Relaxed structures from a DFT study of an O vacancy near the interface of Al2O3 on As-terminated In0.5Ga0.5As(001)

They can include metastable forms and reference structures, such as a clean host or a free molecule. Learned potentials proposed many of the starting structures, and made any amorphous part.

A reaction's end (Al58As56Ga24H6In24O80, charge +2), relaxed in r2SCAN:
248
Lattice="11.849 0 0 0 11.7451 0 -0.5169 -0.4714 31.2563" pbc="T T T"
As 0.908 0.702 0.221
As 4.131 4.692 0.223
As 7.961 2.063 0.277
As 8.114 7.734 0.26
As 10.632 4.8 0.413
H 5.245 5.705 0.443
As 0.653 6.472 0.536
As 3.453 9.315 0.631
As 9.6 9.686 0.654
In 11.79 2.72 1.568
In 5.777 8.702 1.56
Ga 2.627 11.426 1.602
In 5.708 2.898 1.706
Ga 8.519 -0.021 1.766
Ga 2.612 5.682 1.925
Ga 8.989 5.908 1.859
In 11.673 8.582 1.911
As 4.085 1.258 3.011
As 10.081 1.354 3.123
As 7.376 4.384 3.115
As 4.177 7.162 3.186
As 7.245 10.138 3.215
As 1.406 4.07 3.302
As 1.387 10.097 3.313
As 10.115 7.245 3.522
Ga 8.677 2.795 4.574
In 5.64 11.624 4.637
Ga 2.834 2.675 4.672
In 5.702 5.68 4.687
Ga 2.798 8.599 4.676
In 11.576 11.579 4.67
In 11.704 5.6 4.77
Ga 8.634 8.71 4.769
As 1.414 1.243 6.128
As 7.312 1.318 6.073
As 4.117 10.107 6.144
As 4.158 4.157 6.151
As 10.011 4.185 6.158
As 1.444 7.136 6.16
As 7.275 7.179 6.162
As 10.028 10.135 6.199
In 5.75 2.725 7.625
In 11.661 2.724 7.578
Ga 2.784 5.646 7.579
Ga 8.661 5.702 7.588
In 11.654 8.607 7.595
In 5.704 8.65 7.632
Ga 2.747 11.531 7.614
Ga 8.657 11.611 7.583
As 1.403 4.207 9.048
As 4.13 1.255 9.081
As 10.05 1.277 9.054
As 7.315 4.236 9.084
As 4.118 7.118 9.053
As 10.033 7.153 9.071
As 1.394 10.067 9.092
As 7.325 10.129 9.07
Ga 2.757 2.737 10.5
Ga 8.704 2.758 10.484
In 11.62 5.644 10.499
In 5.69 5.681 10.547
Ga 2.753 8.552 10.51
Ga 8.683 8.657 10.522
In 11.638 11.554 10.523
In 5.74 11.562 10.562
As 4.157 10.005 11.947
As 1.37 1.318 11.98
As 7.365 1.33 11.997
As 4.109 4.175 12.027
As 10.062 4.151 12.001
As 1.355 7.095 11.981
As 7.292 7.177 11.98
As 10.062 10.106 12.026
Ga 8.671 5.668 13.333
Ga 2.765 11.508 13.272
Ga 2.665 5.594 13.437
Ga 8.743 -0.095 13.461
In -0.217 2.719 13.547
In 5.767 2.755 13.486
In -0.197 8.589 13.455
In 5.747 8.631 13.525
As 4.155 1.14 14.757
As 9.958 7.086 14.835
As 1.403 10.169 14.796
As 3.984 7.11 14.852
As 7.407 10.207 14.908
As 7.362 4.307 14.965
As 10.112 1.264 15.139
As 1.335 4.177 15.09
Ga 2.633 2.339 16.244
In 5.669 5.789 16.298
Ga 8.816 8.722 16.295
Ga 2.837 8.803 16.257
Ga 8.676 2.832 16.437
In 11.514 5.753 16.437
In 5.612 11.448 16.388
In -0.121 11.417 16.59
As 4.224 3.833 17.431
As 0.742 7.915 17.508
As 6.61 7.891 17.553
As 2.094 0.479 17.745
H 8.353 0.314 17.849
As 7.266 1.365 17.821
As 10.621 9.387 17.95
As 4.629 9.512 17.89
H 5.197 2.843 18.036
As 9.953 4.535 18.24
H 1.062 7.597 18.956
Al 2.978 3.998 19.429
O 9.689 -0.137 19.727
O 1.405 4.738 19.746
H 6.829 5.576 19.805
O 0.024 2.071 19.941
Al -0.179 3.847 19.879
Al 6.933 8.09 19.906
Al 1.565 1.101 19.999
Al 8.687 5.739 19.964
O 6.989 9.809 20.12
Al 7.461 1.861 20.258
O 4.558 0.391 20.354
O 2.807 2.488 20.391
O 8.615 7.491 20.442
Al 10.443 1.165 20.512
O 9.145 2.432 20.534
O 3.833 5.203 20.503
Al 8.408 10.818 20.507
O 6.016 2.862 20.716
Al 5.711 10.947 20.719
Al 4.443 1.974 20.872
Al 5.466 5.761 20.859
O 7.198 0.281 21.03
Al 2.139 5.91 21.022
O 5.561 7.528 21.012
O 1.145 -0.034 21.248
O 2.698 7.57 21.386
O 11.139 3.974 21.605
O 8.7 5.029 21.593
O 0.416 6.47 21.58
Al 9.856 8.31 21.661
O -0.291 8.958 21.822
O 9.144 9.936 21.85
Al 9.339 3.403 22.045
Al 4.206 8.36 21.997
O 4.829 10.062 22.035
O 10.523 0.852 22.287
Al 0.675 10.484 22.347
O 6.23 5.199 22.37
Al 1.119 7.937 22.364
O 4.322 2.76 22.514
Al 6.138 3.397 22.485
O 2.007 4.857 22.501
O 7.772 2.635 22.625
Al 0.195 5.09 22.645
Al 7.918 5.98 22.939
Al 2.722 3.374 23.005
O 9.326 7.214 22.975
O 1.968 9.472 22.997
Al 9.748 10.895 23.224
Al 11.413 1.932 23.385
O 1.244 2.535 23.399
Al 4.816 11.03 23.61
O 5.889 0.836 23.688
O 10.096 3.094 23.701
O 4.155 7.762 23.69
O 11.429 10.79 23.794
O 8.489 0.086 23.997
Al 7.484 1.538 24.003
O 1.266 7.371 24.059
O 3.557 0.563 24.152
O 7.114 7.169 24.178
O 6.089 3.219 24.309
O -0.385 5.249 24.332
O 8.296 4.923 24.394
O 6.172 10.117 24.404
Al 4.654 1.977 24.505
O 9.089 9.505 24.501
Al 8.845 7.782 24.617
Al 2.606 8.632 24.556
O 3.266 3.369 24.727
Al 5.431 7.241 24.79
O 3.798 10.007 24.847
Al 9.963 4.393 24.946
O -0.05 1.424 25.045
Al 7.763 10.52 24.995
Al 6.692 4.641 25.163
Al 1.488 2.4 25.316
O 5.156 5.543 25.297
Al 0.824 6.197 25.322
Al -0.137 -0.277 25.407
Al 3.039 -0.273 25.701
O 7.899 1.706 25.802
Al 3.644 4.694 25.902
O 2.467 5.929 25.941
O 9.603 6.995 25.934
O 1.37 10.759 25.907
Al 5.365 9.894 26.02
O 2.479 1.322 26.325
O 4.973 1.985 26.298
O 0.958 3.691 26.316
O 5.362 8.135 26.318
O 2.262 8.463 26.311
O 10.301 0.051 26.479
O 9.853 3.507 26.468
Al 9.541 1.705 26.607
O 7.163 10.277 26.619
Al 6.581 2.331 26.826
O 6.824 4.097 26.795
O 0.3 6.779 26.902
O 4.438 11.136 26.896
Al 10.571 7.593 27.272
O 11.157 9.288 27.256
Al 1.153 9.578 27.336
O 3.54 3.884 27.5
Al 2.145 7.007 27.497
Al 3.514 2.062 27.593
Al 1.108 3.681 28.044
Al 10.65 10.857 28.005
Al 5.22 7.641 28.055
O 3.852 6.538 28.235
Al 9.707 3.724 28.344
O 8.481 8.459 28.332
Al 7.739 10.016 28.286
O 0.5 11.166 28.346
O 9.402 1.944 28.375
Al 6.771 4.874 28.387
O 6.607 6.611 28.425
O 6.928 2.027 28.481
O 1.881 2.156 28.662
O 11.363 4.12 28.735
O 1.687 5.338 28.719
O 1.787 8.474 28.654
Al 4.776 11.229 28.674
O 8.481 4.938 28.779
O 4.715 9.177 28.786
O 9.082 11.121 28.756
O 4.487 1.352 28.929
O 10.368 6.77 28.853
Al 3.636 4.922 29.026
O 6.576 11.162 29.028
Al 8.469 6.872 29.122
O 2.997 11.058 29.202
Al 8.025 0.803 29.252
O 5.451 4.118 29.257
Al 1.569 0.471 29.375
Al -0.077 5.751 29.398
Al 3.07 9.293 29.596
Al 5.691 2.373 29.755
H 9.53 9.421 30.488

A reaction's end (Al58As56Ga24H6In24O80, charge +2), relaxed in r2SCAN:
248
Lattice="11.849 0 0 0 11.7451 0 -0.5169 -0.4714 31.2563" pbc="T T T"
As 7.949 2.076 0.22
As 4.112 4.694 0.166
As 0.585 6.506 0.224
As 8.281 7.781 0.2
As 0.931 0.711 0.274
As 10.614 4.797 0.297
H 5.198 5.735 0.386
As 9.708 9.778 0.61
As 3.734 9.509 0.923
In 6.19 8.855 1.432
In 11.818 2.807 1.551
In 5.683 2.955 1.603
Ga 8.575 0.071 1.731
Ga 2.452 5.752 1.661
Ga 9.079 5.924 1.83
In 11.736 8.551 1.795
Ga 2.549 11.602 1.847
As 3.865 7.604 2.628
As 7.373 4.451 2.997
As 4.134 1.372 3.055
As 10.075 1.492 3.092
As 1.423 4.215 3.244
As 1.248 10.174 3.332
As 7.358 10.271 3.257
As 10.164 7.311 3.473
Ga 2.844 2.825 4.639
Ga 8.666 2.897 4.582
Ga 2.721 8.742 4.637
In 5.662 -0.047 4.667
In 11.523 0.011 4.704
In 5.904 5.754 4.704
In 11.716 5.679 4.778
Ga 8.744 8.814 4.763
As 1.438 1.381 6.096
As 7.318 1.419 6.069
As 10.012 4.272 6.148
As 4.163 4.359 6.065
As 1.46 7.232 6.133
As 4.108 10.175 6.106
As 7.323 7.35 6.158
As 10.061 10.245 6.228
Ga 2.755 -0.108 7.601
Ga 8.654 -0.041 7.622
In 11.665 2.816 7.609
In 5.754 2.868 7.603
Ga 2.789 5.781 7.607
Ga 8.676 5.784 7.615
In 11.691 8.706 7.626
In 5.688 8.759 7.664
As 4.141 1.368 9.041
As 1.41 4.316 9.044
As 10.056 1.363 9.068
As 7.317 4.334 9.089
As 4.133 7.21 9.076
As 10.044 7.247 9.064
As 1.419 10.179 9.091
As 7.318 10.225 9.083
Ga 2.767 2.83 10.515
Ga 8.703 2.837 10.524
In 11.609 5.73 10.545
Ga 2.759 8.652 10.546
In 5.732 -0.079 10.595
In 11.639 -0.115 10.562
In 5.687 5.754 10.602
Ga 8.678 8.73 10.557
As 1.383 1.401 11.973
As 7.355 1.419 12.022
As 10.057 4.224 12.032
As 1.354 7.19 11.99
As 7.301 7.239 12.004
As 4.172 10.08 11.972
As 10.063 10.168 12.038
As 4.116 4.234 12.053
Ga 2.775 -0.151 13.301
Ga 8.633 5.705 13.416
Ga 8.737 -0.034 13.492
Ga 2.651 5.665 13.467
In -0.209 8.652 13.516
In -0.191 2.79 13.585
In 5.779 2.831 13.583
In 5.737 8.656 13.586
As 4.119 1.225 14.798
As 1.411 10.249 14.809
As 3.984 7.121 14.898
As 9.955 7.127 14.869
As 7.39 10.254 14.908
As 10.126 1.318 15.125
As 1.354 4.247 15.119
As 7.318 4.391 15.074
Ga 8.755 8.741 16.329
Ga 2.821 8.842 16.266
In 5.589 -0.239 16.399
Ga 2.697 2.483 16.384
Ga 8.735 2.896 16.494
In 5.452 5.683 16.533
In 11.492 5.762 16.496
In -0.117 11.485 16.623
As 0.73 7.954 17.492
As 6.558 7.884 17.554
H 8.402 0.219 17.716
As 4.449 3.501 17.716
As 2.091 0.557 17.794
As 7.337 1.294 17.763
As 10.613 9.437 17.931
As 4.626 9.544 17.874
As 9.958 4.531 18.271
H 6.688 3.944 18.424
H 7.411 4.161 18.464
H 1.074 7.68 18.942
Al 3.002 3.999 19.466
O 9.614 -0.217 19.742
O 1.402 4.699 19.8
Al -0.178 3.792 19.897
O -0.001 1.998 19.988
Al 8.379 5.717 19.99
Al 6.902 7.945 19.954
Al 1.564 1.077 20.091
Al 7.467 1.759 20.191
O 6.924 9.696 20.159
O 4.51 0.365 20.316
O 8.683 7.5 20.425
Al 10.404 1.079 20.5
O 9.131 2.356 20.53
Al 8.337 10.711 20.522
O 3.851 5.189 20.571
O 2.742 2.522 20.669
O 6.089 2.804 20.707
Al 5.631 10.871 20.672
Al 4.492 1.978 20.762
Al 5.579 5.744 20.806
O 7.136 0.203 21
Al 2.151 5.856 21.091
O 5.483 7.522 21.097
O 1.149 -0.106 21.294
O 2.63 7.533 21.461
O 11.14 3.887 21.631
O 8.701 4.963 21.604
O 0.397 6.389 21.673
Al 9.832 8.242 21.653
O -0.311 8.893 21.851
O 9.119 9.873 21.872
Al 9.329 3.346 22.025
Al 4.151 8.305 22.035
O 4.739 10.032 22.033
O 10.499 0.738 22.279
O 6.221 5.138 22.443
Al 1.062 7.857 22.447
Al 0.66 10.402 22.366
O 4.416 2.63 22.513
Al 6.168 3.337 22.466
O 2.014 4.771 22.546
O 7.787 2.564 22.653
Al 2.715 3.187 22.731
Al 0.207 4.98 22.689
Al 7.905 5.902 22.928
O 9.281 7.156 22.98
O 1.923 9.401 23.079
Al 9.752 10.866 23.192
Al 11.413 1.846 23.335
O 1.24 2.424 23.307
Al 4.788 10.956 23.597
O 10.095 2.993 23.692
O 5.895 0.714 23.751
O 4.093 7.716 23.752
O 11.412 10.713 23.817
O 8.474 0.004 23.995
Al 7.48 1.462 23.995
O 3.531 0.476 24.145
O 1.173 7.338 24.186
O 6.103 3.126 24.33
O 7.094 7.064 24.259
Al 4.638 1.907 24.428
O 8.302 4.856 24.402
O -0.394 5.154 24.386
O 6.123 9.976 24.386
O 9.066 9.428 24.544
O 3.227 3.252 24.631
Al 8.829 7.708 24.61
Al 2.565 8.564 24.605
Al 5.396 7.179 24.804
Al 9.943 4.285 24.915
O 3.77 9.942 24.897
Al 7.715 10.431 24.936
O -0.015 1.362 25
Al 6.657 4.613 25.101
Al 1.544 2.343 25.212
O 5.093 5.474 25.287
Al -0.111 -0.324 25.391
Al 0.743 6.124 25.424
Al 3.015 -0.341 25.704
O 7.934 1.639 25.789
Al 3.573 4.588 25.798
O 9.665 6.963 25.912
O 2.422 5.859 25.979
Al 5.324 9.832 26.012
O 1.355 10.675 25.967
O 2.458 1.246 26.314
O 4.966 1.852 26.258
O 1.006 3.591 26.29
O 5.342 8.078 26.36
O 2.244 8.38 26.392
O 10.382 0.032 26.522
O 9.857 3.44 26.462
Al 9.559 1.65 26.589
O 7.122 10.267 26.59
Al 6.576 2.279 26.725
O 6.8 4.05 26.747
O 4.364 10.998 26.987
O 0.267 6.645 27.142
Al 10.372 7.678 27.326
O 11.184 9.256 27.337
O 3.586 3.781 27.423
Al 1.171 9.5 27.403
Al 3.552 1.964 27.521
Al 2.221 6.921 27.518
Al 1.131 3.548 28.015
Al 10.716 10.855 28.032
Al 5.231 7.57 28.072
O 8.549 8.396 28.178
Al 7.771 9.971 28.208
Al 9.712 3.673 28.314
Al 6.761 4.795 28.335
O 3.888 6.455 28.259
O 6.918 1.928 28.389
O 9.412 1.889 28.38
O 6.631 6.551 28.438
O 0.574 11.08 28.451
O -0.471 4.094 28.642
O 1.918 2.059 28.681
O 1.773 5.192 28.671
Al 4.786 11.126 28.732
O 9.105 11.066 28.734
O 8.458 4.858 28.754
O 10.26 6.722 28.83
O 1.827 8.374 28.756
O 4.477 1.251 28.916
Al 3.646 4.8 28.943
Al -0.026 5.819 28.943
O 4.728 9.037 28.935
Al 8.436 6.8 29.043
O 6.598 11.053 29.044
Al 8.045 0.76 29.191
O 5.456 4.03 29.225
Al 1.649 0.403 29.445
O 3.068 10.928 29.46
Al 5.708 2.284 29.662
Al 3.099 9.142 29.71
H 9.6 9.504 30.433

A reaction's end (Al58As56Ga24H6In24O80, charge +2), relaxed in r2SCAN:
248
Lattice="11.849 0 0 0 11.7451 0 -0.5169 -0.4714 31.2563" pbc="T T T"
As 0.888 0.681 0.208
As 4.14 4.696 0.238
As 8.116 7.74 0.25
As 7.989 2.067 0.253
As 10.637 4.807 0.427
H 5.253 5.711 0.451
As 0.662 6.476 0.565
As 3.442 9.297 0.623
As 9.608 9.687 0.643
In 11.793 2.712 1.561
In 5.771 8.709 1.556
Ga 2.623 11.418 1.588
In 5.72 2.893 1.692
Ga 8.529 -0.014 1.751
Ga 2.623 5.681 1.939
Ga 8.988 5.909 1.862
In 11.67 8.588 1.923
As 4.088 1.254 2.994
As 10.085 1.354 3.121
As 7.378 4.38 3.11
As 4.184 7.167 3.192
As 7.253 10.143 3.2
As 1.41 4.063 3.299
As 1.393 10.102 3.315
As 10.11 7.247 3.524
Ga 8.682 2.795 4.572
In 5.643 11.624 4.624
Ga 2.841 2.671 4.665
In 5.708 5.679 4.685
Ga 2.803 8.603 4.679
In 11.581 11.582 4.671
In 11.708 5.598 4.763
Ga 8.634 8.715 4.768
As 1.421 1.246 6.125
As 7.314 1.317 6.065
As 4.162 4.157 6.145
As 4.125 10.112 6.14
As 10.015 4.187 6.154
As 1.445 7.137 6.154
As 7.278 7.181 6.16
As 10.03 10.138 6.196
In 5.755 2.727 7.62
In 11.668 2.729 7.574
Ga 2.787 5.647 7.573
Ga 8.666 5.705 7.586
In 11.657 8.609 7.592
In 5.708 8.653 7.63
Ga 2.754 11.535 7.612
Ga 8.66 11.614 7.58
As 10.055 1.282 9.047
As 1.409 4.21 9.046
As 4.122 7.119 9.046
As 4.136 1.259 9.079
As 7.321 4.236 9.078
As 10.039 7.155 9.068
As 1.4 10.069 9.086
As 7.33 10.131 9.066
Ga 2.765 2.741 10.499
Ga 8.711 2.76 10.48
In 11.627 5.647 10.497
In 5.694 5.681 10.54
Ga 2.758 8.553 10.504
Ga 8.688 8.658 10.519
In 11.646 11.56 10.515
In 5.748 11.565 10.559
As 4.163 10.006 11.94
As 1.377 1.321 11.976
As 7.373 1.332 11.994
As 4.117 4.178 12.027
As 10.07 4.152 11.998
As 1.365 7.096 11.977
As 7.298 7.173 11.973
As 10.07 10.113 12.016
Ga 8.674 5.663 13.332
Ga 2.773 11.51 13.267
Ga 2.672 5.596 13.439
In -0.189 8.595 13.441
Ga 8.753 -0.092 13.457
In -0.208 2.723 13.545
In 5.777 2.759 13.485
In 5.749 8.625 13.514
As 4.165 1.139 14.752
As 9.964 7.096 14.816
As 1.415 10.164 14.791
As 3.992 7.111 14.858
As 7.416 10.195 14.889
As 7.376 4.297 14.971
As 10.123 1.265 15.134
As 1.346 4.178 15.093
Ga 2.643 2.328 16.247
In 5.679 5.783 16.296
Ga 8.821 8.718 16.286
Ga 2.847 8.807 16.267
In 11.521 5.772 16.418
In 5.627 11.434 16.366
Ga 8.704 2.834 16.456
In -0.104 11.421 16.578
As 4.237 3.826 17.434
As 0.741 7.929 17.512
As 6.623 7.885 17.555
As 2.119 0.455 17.74
As 7.281 1.322 17.796
H 8.38 0.28 17.879
As 10.615 9.399 17.94
As 4.655 9.513 17.895
H 5.213 2.843 18.044
As 9.959 4.552 18.202
H 1.045 7.596 18.96
Al 2.984 4.009 19.429
O 1.426 4.786 19.727
O 0.011 2.141 19.799
H 6.83 5.502 19.792
O 9.76 -0.184 19.91
Al -0.164 3.912 19.855
Al 6.965 8.062 19.906
Al 1.512 1.138 19.954
Al 8.678 5.618 19.99
O 7.023 9.779 20.149
Al 7.432 1.84 20.215
O 4.546 0.371 20.378
O 2.792 2.489 20.372
O 9.071 2.487 20.398
O 8.62 7.393 20.448
Al 10.439 1.274 20.459
O 3.839 5.206 20.507
Al 8.424 10.797 20.612
O 6.003 2.827 20.729
Al 5.713 10.923 20.699
Al 5.484 5.718 20.847
Al 4.415 1.957 20.887
O 7.19 0.267 21.03
Al 2.151 5.936 21.02
O 5.591 7.489 21.007
O 0.978 0.033 21.201
O 2.71 7.605 21.377
O 11.183 4.028 21.578
O 8.707 4.919 21.612
O 0.426 6.515 21.568
Al 9.843 8.193 21.64
O -0.35 8.954 21.839
O 9.066 9.786 21.934
Al 4.249 8.335 21.979
O 4.849 10.04 22.035
Al 9.425 3.234 22.067
O 10.466 1.454 22.212
Al 1.124 7.985 22.34
Al 0.583 10.523 22.29
O 6.231 5.151 22.36
O 4.309 2.744 22.526
Al 6.175 3.341 22.493
O 2.014 4.893 22.504
Al 0.187 5.141 22.645
O 7.807 2.552 22.653
Al 7.901 5.894 22.906
Al 2.741 3.424 23.04
O 9.323 7.135 22.997
O 1.891 9.551 22.975
Al 9.634 10.489 23.432
Al 11.403 2.162 23.468
O 1.272 2.587 23.468
Al 4.815 11.018 23.608
O 5.906 0.8 23.698
O 4.139 7.774 23.677
O 11.308 10.918 23.705
O 10.11 3.323 23.804
O 8.475 -0.094 24.016
Al 7.537 1.414 23.978
O 1.289 7.424 24.035
O 3.565 0.565 24.148
O 7.071 7.163 24.153
O 6.068 3.212 24.304
O -0.331 5.34 24.342
O 8.235 4.974 24.435
O 6.13 10.071 24.442
Al 4.667 1.971 24.5
Al 2.579 8.675 24.527
Al 8.786 7.588 24.657
O 9.032 9.329 24.684
O 3.286 3.384 24.757
Al 5.398 7.229 24.783
O 3.766 10.016 24.836
O -0.102 1.52 25.094
Al 9.947 4.622 25.053
Al 7.695 10.426 25.088
Al 6.657 4.619 25.17
Al -0.165 -0.199 25.347
Al 1.504 2.441 25.347
O 5.142 5.539 25.312
Al 0.869 6.257 25.305
Al 3.009 -0.262 25.682
O 7.943 1.683 25.757
O 1.316 10.774 25.832
Al 3.643 4.698 25.934
O 9.642 6.751 25.921
O 2.489 5.955 25.951
Al 5.285 9.861 26.046
O 2.47 1.323 26.327
O 4.986 1.949 26.295
O 5.31 8.104 26.32
O 2.24 8.485 26.29
O 10.283 0.038 26.438
O 0.981 3.714 26.359
O 9.843 3.578 26.503
Al 9.596 1.753 26.56
O 7.08 10.222 26.686
Al 6.609 2.297 26.787
O 6.814 4.067 26.798
O 0.315 6.787 26.893
O 4.382 11.121 26.908
O 11.124 9.247 27.219
Al 10.565 7.533 27.273
Al 1.12 9.573 27.296
O 3.556 3.87 27.521
Al 2.139 7.017 27.503
Al 3.527 2.044 27.597
Al 10.633 10.831 27.95
Al 1.107 3.662 28.081
Al 5.204 7.616 28.06
O 9.427 1.924 28.343
O 3.835 6.525 28.258
O 8.509 8.402 28.275
Al 7.725 9.961 28.325
O 0.487 11.139 28.306
O 6.943 1.974 28.442
Al 9.709 3.714 28.358
Al 6.764 4.851 28.386
O 6.597 6.591 28.419
O 1.769 8.481 28.634
O 1.887 2.131 28.671
O 1.681 5.319 28.748
O 9.077 11.081 28.727
Al 4.771 11.211 28.685
O 11.365 4.084 28.783
O 8.469 4.918 28.799
O 4.701 9.16 28.778
O 4.498 1.329 28.931
O 10.377 6.725 28.858
Al 3.628 4.906 29.047
Al 8.474 6.837 29.131
O 6.571 11.121 29.068
Al 8.049 0.778 29.225
O 2.988 11.048 29.218
O 5.464 4.086 29.272
Al 1.552 0.444 29.364
Al -0.074 5.715 29.443
Al 3.051 9.283 29.587
Al 5.723 2.34 29.731
H 9.561 9.408 30.481

A reaction's end (Al58As56Ga24H6In24O80, charge +2), relaxed in r2SCAN:
248
Lattice="11.849 0 0 0 11.7451 0 -0.5169 -0.4714 31.2563" pbc="T T T"
As 7.944 2.089 0.166
As 4.182 4.777 0.235
As 0.921 0.752 0.276
H 5.296 5.811 0.307
As 8.144 7.84 0.261
As 10.823 5.051 0.457
As 0.851 6.724 0.542
As 9.659 9.795 0.608
As 3.512 9.442 0.681
In 0.052 2.871 1.54
In 5.853 8.83 1.567
Ga 2.713 11.572 1.63
Ga 8.586 0.102 1.737
In 5.801 3.039 1.688
Ga 9.082 6.091 1.869
In 11.766 8.779 1.914
Ga 2.732 5.847 1.953
As 4.182 1.417 3.025
As 10.156 1.516 3.084
As 7.488 4.525 3.096
As 4.29 7.313 3.223
As 7.329 10.284 3.213
As 1.503 4.227 3.301
As 1.483 10.265 3.356
As 10.219 7.426 3.526
In 5.747 0.043 4.645
Ga 8.786 2.954 4.576
In 11.668 0.037 4.672
Ga 2.939 2.85 4.684
In 5.835 5.834 4.7
Ga 2.904 8.763 4.706
In -0.036 5.773 4.769
Ga 8.738 8.891 4.778
As 1.509 1.442 6.145
As 7.418 1.491 6.085
As 4.268 4.333 6.172
As 10.121 4.362 6.163
As 1.546 7.305 6.183
As 7.389 7.358 6.176
As 4.228 10.285 6.168
As 10.13 10.329 6.208
Ga 2.857 -0.011 7.621
Ga 8.77 0.059 7.61
In -0.069 2.935 7.614
In 5.87 2.907 7.646
Ga 2.902 5.833 7.608
Ga 8.786 5.894 7.601
In -0.082 8.807 7.605
In 5.828 8.836 7.657
As 4.237 1.454 9.107
As 10.166 1.481 9.084
As 1.515 4.423 9.103
As 7.442 4.431 9.092
As 4.24 7.31 9.084
As 10.151 7.358 9.091
As 1.509 10.276 9.098
As 7.444 10.323 9.106
In -0.085 0.016 10.547
Ga 2.891 2.957 10.543
Ga 8.837 2.983 10.516
Ga 2.878 8.779 10.516
In 5.846 0.012 10.588
In -0.104 5.891 10.557
In 5.823 5.863 10.57
Ga 8.817 8.859 10.563
As 1.498 1.526 12.009
As 7.457 1.563 11.992
As 1.48 7.385 12.026
As 7.42 7.368 12.006
As 4.275 10.194 11.998
As 4.242 4.397 12.085
As 10.191 4.388 12.05
As 10.208 10.315 12.076
Ga 2.901 -0.013 13.304
Ga 8.855 0.155 13.425
Ga 2.802 5.886 13.449
Ga 8.785 5.892 13.406
In -0.031 2.986 13.579
In 5.907 2.968 13.56
In 5.857 8.776 13.564
In -0.031 8.864 13.582
As 4.273 1.319 14.816
As 7.539 10.393 14.836
As 10.159 7.269 14.909
As 7.436 4.568 15.031
As 4.117 7.308 14.998
As 1.607 10.47 14.968
As 10.179 1.557 15.056
As 1.555 4.483 15.077
Ga 9.006 8.992 16.227
Ga 3.007 2.816 16.253
In 5.815 -0.114 16.364
Ga 2.908 8.94 16.416
In -0.077 0.052 16.532
Ga 8.816 3.126 16.471
In 5.61 5.784 16.533
In -0.182 5.864 16.551
As 6.893 7.991 17.416
H 8.582 0.43 17.527
As 0.78 8.162 17.621
As 7.461 1.45 17.672
As 4.752 3.593 17.782
As 1.508 1.76 17.884
As 10.729 9.758 17.948
As 4.942 9.643 17.998
As 10.16 4.518 18.21
H 1.097 7.942 19.085
Al 2.92 3.813 19.264
Al 0.018 3.309 19.498
Al 7.811 7.476 19.564
O 1.405 4.67 19.682
O 8.89 -0.199 19.981
H 6.738 6.093 19.955
Al 7.473 1.26 20.098
Al 1.76 0.892 20.236
O -0.076 1.591 20.188
O 3.786 0.383 20.294
O 9.417 7.181 20.328
Al 4.893 10.758 20.372
Al 10.208 0.823 20.536
O 9.031 2.171 20.499
O 3.854 5.104 20.457
O 7.153 8.758 20.525
Al 10.214 5.527 20.623
O 6.516 -0.289 20.693
O 6.085 2.371 20.742
O 2.677 2.589 20.733
Al 7.9 10.312 20.726
Al 4.385 1.926 20.808
Al 2.232 5.7 20.898
Al 5.383 5.826 20.911
H 5.776 8.113 21.105
O 11.039 3.895 21.16
O 2.271 7.381 21.326
O 5.002 7.511 21.323
O 1.269 -0.255 21.457
O 8.838 4.885 21.63
O -0.222 6.191 21.735
Al 9.827 8.172 21.767
Al 9.241 3.181 21.918
O -0.347 8.808 21.869
O 9.086 9.773 21.931
O 4.401 10.013 21.95
O 6.262 5.004 22.239
Al 3.579 8.378 22.178
O 10.449 0.459 22.282
Al 6.161 3.182 22.409
O 1.989 4.903 22.449
Al 0.806 7.566 22.406
Al 0.656 10.235 22.431
O 4.336 2.653 22.515
Al 2.62 3.251 22.649
Al 0.181 4.544 22.592
O 7.774 2.433 22.671
O 0.917 2.79 22.84
Al 7.903 5.72 22.884
O 9.024 7.135 22.994
O 1.984 9.18 22.966
Al 11.463 1.666 23.118
Al 9.7 10.726 23.274
O 10.181 2.872 23.471
Al 4.676 10.917 23.548
O 5.799 0.688 23.694
O 3.851 7.574 23.786
O 11.378 10.5 23.866
O 8.376 -0.097 23.99
Al 7.393 1.382 24.028
O 3.448 0.46 24.144
O 0.988 7.293 24.141
O 6.052 3.124 24.274
O 8.304 4.681 24.318
O 11.421 4.98 24.293
O 6.016 9.902 24.28
Al 4.557 1.9 24.405
O 6.907 6.706 24.37
O 0.335 1.169 24.643
O 2.974 3.171 24.58
O 8.931 9.297 24.552
Al 8.638 7.572 24.691
Al 2.427 8.457 24.653
Al 9.934 4.104 24.795
Al 5.166 7.019 24.808
O 3.667 9.876 24.836
Al 7.593 10.325 24.903
Al 6.609 4.671 25.052
O 4.904 5.317 25.237
Al -0.072 -0.379 25.341
Al 0.608 6.041 25.333
Al 1.53 2.261 25.384
Al 2.994 11.355 25.716
O 7.795 1.57 25.794
Al 3.42 4.505 25.817
O 2.253 5.75 25.934
Al 5.23 9.725 25.948
O 9.478 6.863 25.984
O 1.348 10.604 25.953
O 4.835 1.973 26.225
O 5.205 7.974 26.298
O 10.415 0.115 26.386
O 2.422 1.156 26.414
O 9.789 3.327 26.37
O 0.798 3.44 26.361
O 2.152 8.302 26.388
O 7.002 10.104 26.531
Al 9.403 1.584 26.612
Al 6.46 2.334 26.708
O 6.765 4.095 26.701
O 0.148 6.658 26.926
O 4.404 11.019 26.854
O 11.07 9.209 27.235
Al 10.437 7.515 27.301
Al 1.068 9.456 27.393
O 3.379 3.77 27.462
Al 1.975 6.841 27.537
Al 3.436 1.964 27.624
Al 10.594 10.806 27.909
Al 5.086 7.529 28.049
Al 0.989 3.558 28.08
Al 9.595 3.647 28.236
O 3.722 6.426 28.224
Al 7.65 9.914 28.18
Al 6.678 4.809 28.321
O 8.428 8.372 28.272
O 6.816 1.944 28.352
O 9.288 1.876 28.356
O 0.406 11.069 28.383
O 6.504 6.545 28.454
O 8.978 11.079 28.533
Al 4.705 11.109 28.634
O 1.81 2.067 28.709
O 11.225 4.013 28.721
O 1.563 5.204 28.746
O 1.678 8.36 28.72
O 8.383 4.843 28.754
O 4.619 9.075 28.774
O 4.422 1.236 28.922
O 10.254 6.693 28.897
Al 3.524 4.813 28.991
O 6.513 11.06 28.97
Al 7.906 0.724 29.145
Al 8.377 6.809 29.121
O 2.908 10.957 29.137
O 5.348 4.012 29.153
Al 1.5 0.38 29.377
Al -0.269 5.612 29.511
Al 2.983 9.207 29.602
Al 5.643 2.289 29.676
H 9.571 9.514 30.432
